Relaxed structures from a DFT study of these cases:
- rutile TiO2 with 4 Al for Ti and 2 O vacancies in 12 formula units; lowest arrangement found, stress-free
- anatase TiO2 with 4 Al for Ti and 2 O vacancies in 12 formula units; lowest arrangement found, stress-free
- α-PbO2-type TiO2 with 4 Al for Ti and 2 O vacancies in 12 formula units; lowest arrangement found, stress-free
- corundum Al2O3; stress-free

They can include metastable forms, forms that only their symmetry keeps from distorting, and reference structures, such as a clean host or a free molecule. Many lattices were held, and may come from another functional. Learned potentials proposed many of the starting structures, and made any amorphous part.

A crystal, started in the rutile structure (4 Al, 22 O and 8 Ti atoms), loosely relaxed in PBEsol with the lattice free:
34
Lattice="4.5228 4.4931 -0.0455 4.5845 -4.5548 0.0175 0.0271 0.061 -8.8097" pbc="T T T"
O 3.251 3.193 -8.787
O 5.914 1.288 -8.748
Al 4.546 -4.373 -8.612
Ti 2.221 -2.027 -7.431
O 0.91 -0.76 -7.375
O 3.606 0.781 -7.366
Ti 2.328 2.291 -7.435
O 3.692 -3.494 -7.283
O 5.393 -0.986 -7.343
O 5.829 1.407 -6.009
O 3.195 3.178 -5.897
Ti 4.488 -4.331 -5.83
O 3.086 -1.337 -5.789
Ti 4.64 -0.195 -5.841
O 1.417 1.396 -5.827
Ti 6.546 2.241 -4.603
O 3.622 -3.501 -4.368
Ti 2.43 2.19 -4.419
O 0.87 -0.819 -4.32
O 5.502 -0.806 -4.319
O 3.785 0.907 -4.305
Al 4.482 -4.41 -3.056
Al 4.863 0.277 -2.917
O 1.382 1.338 -2.941
O 3.23 3.164 -2.932
O 6.132 1.628 -2.786
O 5.494 -0.851 -1.562
O 3.7 0.831 -1.573
Ti 6.79 -2.257 -1.534
O 8.439 0.61 -1.463
Al 7.004 1.592 -1.265
O 3.049 -1.499 -0.244
Ti 4.377 -0.018 -0.077
O 1.399 1.307 -0.048

A crystal, started in the rutile structure (4 Al, 22 O and 8 Ti atoms), loosely relaxed in PBEsol with the lattice free:
34
Lattice="4.534 4.5163 -0.0294 4.5507 -4.533 -0.0058 0.0341 0.0228 -8.8253" pbc="T T T"
O 5.884 1.243 -8.781
O 3.244 3.155 -8.814
Al 4.502 -4.411 -8.673
O 5.353 -1.026 -7.383
O 0.903 -0.834 -7.423
O 3.589 0.764 -7.389
Ti 6.701 2.183 -7.365
Ti 2.33 2.259 -7.4
O 3.672 -3.562 -7.314
Ti 0.087 -0.009 -5.97
O 5.823 1.341 -5.969
Ti 4.554 -0.257 -5.858
O 3.19 3.138 -5.917
O 3.064 -1.396 -5.786
O 1.415 1.356 -5.845
Al 6.611 2.187 -4.577
O 8.111 0.973 -4.469
Ti 2.398 2.171 -4.409
O 5.418 3.637 -4.423
O 5.467 -0.839 -4.327
O 3.739 0.885 -4.315
Ti 8.962 0.098 -3.193
Al 4.859 0.292 -2.948
O 1.392 1.316 -2.938
O 6.142 1.66 -2.868
O 3.223 3.137 -2.938
O 5.474 -0.849 -1.592
O 3.701 0.848 -1.589
Ti 6.754 -2.252 -1.479
O 8.365 0.656 -1.455
Al 6.931 1.674 -1.281
O 3.004 -1.493 -0.252
Ti 4.284 -0.094 -0.088
O 1.376 1.295 -0.067

A crystal, started in the rutile structure (Al2Ti4O11), loosely relaxed in PBEsol with the lattice free:
{"group": "P2_1/m", "cell": {"a": 6.598, "b": 6.25, "c": 8.789, "beta": 90.2}, "sites": [["Al", "2e", 0.2232, 0.25, 0.5219], ["Al", "2e", 0.2265, 0.25, 0.1466], ["O", "2e", 0.0363, 0.25, 0.6702], ["O", "2e", 0.0394, 0.25, 0.9965], ["O", "2e", 0.0971, 0.25, 0.3344], ["O", "2e", 0.4331, 0.25, 0.0025], ["O", "2e", 0.4332, 0.25, 0.6587], ["O", "4f", 0.2537, 0.5582, 0.8255], ["O", "4f", 0.254, 0.55, 0.5075], ["O", "4f", 0.2706, 0.5447, 0.17], ["Ti", "2e", 0.1828, 0.75, 0.6644], ["Ti", "2e", 0.2112, 0.25, 0.8329], ["Ti", "2e", 0.2902, 0.75, 0.3362], ["Ti", "2e", 0.2903, 0.75, 0.0031]]}

A crystal, started in the rutile structure (Al2Ti4O11), loosely relaxed in PBEsol with the lattice free:
{"group": "Pmma", "cell": {"a": 6.217, "b": 8.778, "c": 6.634}, "sites": [["Al", "2e", 0.25, 0, 0.2929], ["Al", "2f", 0.25, 0.5, 0.742], ["O", "2e", 0.25, 0, 0.5665], ["O", "4j", 0.0511, 0.5, 0.2396], ["O", "4k", 0.25, 0.3348, 0.9324], ["O", "4k", 0.25, 0.3401, 0.5424], ["O", "8l", 0.0534, 0.1554, 0.2365], ["Ti", "4k", 0.25, 0.1882, 0.7129], ["Ti", "4k", 0.25, 0.3331, 0.2123]]}

A crystal, started in the rutile structure (Al2Ti4O11), relaxed in PBEsol with the lattice free:
{"group": "Pmma", "cell": {"a": 6.204, "b": 8.808, "c": 6.62}, "sites": [["Al", "4k", 0.25, 0.1846, 0.2201], ["O", "2e", 0.25, 0, 0.0836], ["O", "4j", 0.0533, 0.5, 0.7319], ["O", "4k", 0.25, 0.3225, 0.4309], ["O", "4k", 0.25, 0.335, 0.0368], ["O", "8l", 0.0475, 0.1567, 0.7401], ["Ti", "2e", 0.25, 0, 0.8074], ["Ti", "2f", 0.25, 0.5, 0.2051], ["Ti", "4k", 0.25, 0.3293, 0.7035]]}

A crystal, started in the rutile structure (Al2Ti4O11), relaxed in r2SCAN+rVV10 with the lattice free:
{"group": "Pmma", "cell": {"a": 6.192, "b": 8.823, "c": 6.579}, "sites": [["Al", "4k", 0.25, 0.1841, 0.2211], ["O", "2e", 0.25, 0, 0.0841], ["O", "4j", 0.0533, 0.5, 0.7332], ["O", "4k", 0.25, 0.3231, 0.4302], ["O", "4k", 0.25, 0.3333, 0.0367], ["O", "8l", 0.0466, 0.1564, 0.7385], ["Ti", "2e", 0.25, 0, 0.8062], ["Ti", "2f", 0.25, 0.5, 0.2049], ["Ti", "4k", 0.25, 0.329, 0.7048]]}

A crystal, started in the rutile structure (Al2Ti4O11), relaxed in LDA with the lattice free:
{"group": "Pmma", "cell": {"a": 6.16, "b": 8.752, "c": 6.525}, "sites": [["Al", "4k", 0.25, 0.1846, 0.2209], ["O", "2e", 0.25, 0, 0.0837], ["O", "4j", 0.0533, 0.5, 0.7332], ["O", "4k", 0.25, 0.3247, 0.43], ["O", "4k", 0.25, 0.3344, 0.0346], ["O", "8l", 0.0471, 0.1567, 0.7387], ["Ti", "2e", 0.25, 0, 0.8054], ["Ti", "2f", 0.25, 0.5, 0.2067], ["Ti", "4k", 0.25, 0.3296, 0.7066]]}

A crystal, started in the columbite structure (4 Al, 22 O and 8 Ti atoms), loosely relaxed in PBEsol with the lattice free:
34
Lattice="4.8267 0.256 -4.9666 5.0122 5.7829 -0.113 4.0793 -5.1176 4.5649" pbc="T T T"
Ti 5.372 1.234 -3.866
O 5.716 -0.407 -2.982
O 6.192 2.377 -2.825
O 8.445 1.374 -2.321
O 8.283 4.222 -2.306
Al 4.739 -0.836 -1.557
Ti 8.98 -0.38 -1.623
Al 7.401 2.827 -1.561
Ti 11.793 2.169 -1.244
Ti 2.758 2.019 -1.078
O 10.378 -1.415 -0.855
O 4.285 0.716 -0.752
O 5.774 -1.94 -0.624
O 10.424 1.101 -0.505
O 6.129 3.745 -0.547
O 12.818 0.489 -0.29
O 1.577 0.75 -0.33
O 7.866 -0.134 -0.097
O 7.939 -2.841 0.129
O 8.175 2.682 0.092
Ti 11.44 -0.544 0.501
O 3.564 2.715 0.487
Ti 6.884 -1.324 0.862
Ti 9.422 1.741 1.091
Al 6.881 3.718 1.088
Ti 4.695 1.342 1.174
O 5.431 -0.324 1.621
O 10.041 -0.027 1.638
O 5.855 -3.11 1.839
O 6.02 2.356 1.932
O 3.196 -1.798 2.432
O 7.782 -1.602 2.508
O 8.247 1.233 2.51
Al 8.996 -0.389 3.147

A crystal, started in the columbite structure (4 Al, 22 O and 8 Ti atoms), loosely relaxed in PBEsol with the lattice free:
34
Lattice="4.6198 0.1345 -4.9639 4.7706 5.6095 -0.0115 4.2387 -5.1807 4.7609" pbc="T T T"
Ti 7.03 4.046 -3.948
Ti 4.975 1.116 -3.78
O 5.76 -0.487 -3.092
O 5.948 2.313 -2.887
O 10.496 2.487 -2.833
O 8.169 3.499 -2.346
O 7.785 -1.831 -2.247
O 3.824 0.587 -1.857
O 7.879 0.98 -1.923
Al 4.683 -1.001 -1.785
Ti 8.805 -0.669 -1.382
Al 7.018 2.503 -1.368
Ti 11.504 2.125 -1.149
O 10.207 -1.654 -0.641
O 5.666 -1.751 -0.524
O 10.151 1.042 -0.481
O 5.906 3.562 -0.46
O 1.245 0.715 -0.409
O 12.568 -0.073 0.11
O 7.741 -2.975 0.325
O 7.891 -0.283 0.283
O 3.458 2.15 0.341
O 7.935 2.497 0.276
Ti 6.681 -1.389 1.111
Ti 9.162 1.372 1.147
Al 6.778 3.576 1.177
Ti 4.37 1.442 1.725
O 5.183 -0.26 1.788
O 5.646 -3.095 1.897
O 10.069 -0.238 1.913
O 7.654 -1.712 2.707
O 8.067 0.985 2.748
Ti 6.761 -3.389 3.437
Al 8.941 -0.531 3.472

A crystal, started in the columbite structure (4 Al, 22 O and 8 Ti atoms), loosely relaxed in PBEsol with the lattice free:
34
Lattice="4.8537 0.2674 -4.9735 5.0482 5.8158 -0.117 4.0638 -5.1118 4.5456" pbc="T T T"
Ti 5.398 1.268 -3.801
O 5.709 -0.409 -3.004
O 6.228 2.406 -2.755
O 8.021 -1.45 -2.498
O 8.495 1.41 -2.342
O 8.313 4.244 -2.331
Al 4.73 -0.832 -1.58
Ti 8.989 -0.325 -1.592
Al 7.527 2.821 -1.536
Ti 11.855 2.186 -1.277
O 10.386 -1.413 -0.858
O 4.26 0.709 -0.778
O 5.778 -1.949 -0.674
O 10.463 1.131 -0.546
O 6.21 3.784 -0.528
O 12.842 0.525 -0.345
O 1.547 0.714 -0.287
O 7.842 -0.144 -0.099
O 7.942 -2.856 0.143
O 8.254 2.725 0.126
Ti 11.484 -0.527 0.449
O 3.584 2.727 0.453
Ti 6.81 -1.344 0.812
Al 9.469 1.739 1.009
Ti 4.7 1.363 1.138
Al 6.98 3.71 1.114
O 5.427 -0.322 1.587
O 10.076 0.053 1.579
O 5.849 -3.136 1.824
O 6.037 2.364 1.894
O 7.782 -1.59 2.472
O 8.322 1.37 2.483
Ti 9.016 -0.391 3.064
Ti 6.706 -3.15 3.445

A crystal, started in the columbite structure (Al2Ti4O11), relaxed in PBEsol with the lattice free:
{"group": "P-1", "cell": {"a": 6.763, "b": 6.824, "c": 8.612, "alpha": 80.74, "beta": 88.81, "gamma": 66.17}, "sites": [["Al", "2i", 0.0002, 0.3516, 0.2972], ["Al", "2i", 0.3324, 0.5011, 0.4076], ["O", "2i", 0.0085, 0.6894, 0.9226], ["O", "2i", 0.0759, 0.0493, 0.3359], ["O", "2i", 0.0887, 0.6526, 0.4973], ["O", "2i", 0.1443, 0.3543, 0.7651], ["O", "2i", 0.1924, 0.975, 0.8944], ["O", "2i", 0.2223, 0.6874, 0.2112], ["O", "2i", 0.2784, 0.2975, 0.3268], ["O", "2i", 0.3358, 0.0145, 0.5924], ["O", "2i", 0.4084, 0.384, 0.9908], ["O", "2i", 0.4345, 0.9756, 0.1383], ["O", "2i", 0.4814, 0.6758, 0.4295], ["Ti", "2i", 0.0731, 0.1297, 0.677], ["Ti", "2i", 0.2561, 0.202, 0.9708], ["Ti", "2i", 0.2774, 0.6907, 0.0122], ["Ti", "2i", 0.3927, 0.9743, 0.3499]]}

A crystal, started in the columbite structure (Al2Ti4O11), loosely relaxed in r2SCAN+rVV10 with the lattice free:
{"group": "P-1", "cell": {"a": 6.759, "b": 6.821, "c": 8.59, "alpha": 80.72, "beta": 88.67, "gamma": 66.11}, "sites": [["Al", "2i", 0.0001, 0.6481, 0.7025], ["Al", "2i", 0.3333, 0.5005, 0.4075], ["O", "2i", 0.0081, 0.6888, 0.9218], ["O", "2i", 0.0754, 0.0503, 0.3369], ["O", "2i", 0.0906, 0.6514, 0.4979], ["O", "2i", 0.1442, 0.355, 0.7643], ["O", "2i", 0.1908, 0.9758, 0.8946], ["O", "2i", 0.2227, 0.6877, 0.2117], ["O", "2i", 0.2771, 0.2988, 0.327], ["O", "2i", 0.3357, 0.0135, 0.5925], ["O", "2i", 0.4087, 0.3837, 0.9914], ["O", "2i", 0.4347, 0.975, 0.1385], ["O", "2i", 0.4824, 0.6745, 0.4291], ["Ti", "2i", 0.0714, 0.1298, 0.6763], ["Ti", "2i", 0.2568, 0.2025, 0.9699], ["Ti", "2i", 0.2762, 0.6909, 0.0119], ["Ti", "2i", 0.393, 0.9739, 0.3505]]}

A crystal, started in the columbite structure (Al2Ti4O11), loosely relaxed in LDA with the lattice free:
{"group": "P-1", "cell": {"a": 6.701, "b": 6.777, "c": 8.531, "alpha": 80.86, "beta": 88.67, "gamma": 66.1}, "sites": [["Al", "2i", 0.0003, 0.6479, 0.7038], ["Al", "2i", 0.333, 0.5008, 0.407], ["O", "2i", 0.0088, 0.6895, 0.9224], ["O", "2i", 0.0766, 0.0492, 0.3358], ["O", "2i", 0.0886, 0.6523, 0.4979], ["O", "2i", 0.1448, 0.3536, 0.7649], ["O", "2i", 0.1921, 0.9748, 0.8937], ["O", "2i", 0.2208, 0.6882, 0.2117], ["O", "2i", 0.2792, 0.2974, 0.3258], ["O", "2i", 0.3361, 0.0144, 0.5911], ["O", "2i", 0.4087, 0.3836, 0.9918], ["O", "2i", 0.4367, 0.9731, 0.1377], ["O", "2i", 0.4821, 0.6753, 0.429], ["Ti", "2i", 0.072, 0.1303, 0.6771], ["Ti", "2i", 0.259, 0.2006, 0.9702], ["Ti", "2i", 0.2764, 0.6912, 0.0116], ["Ti", "2i", 0.3925, 0.9741, 0.3508]]}
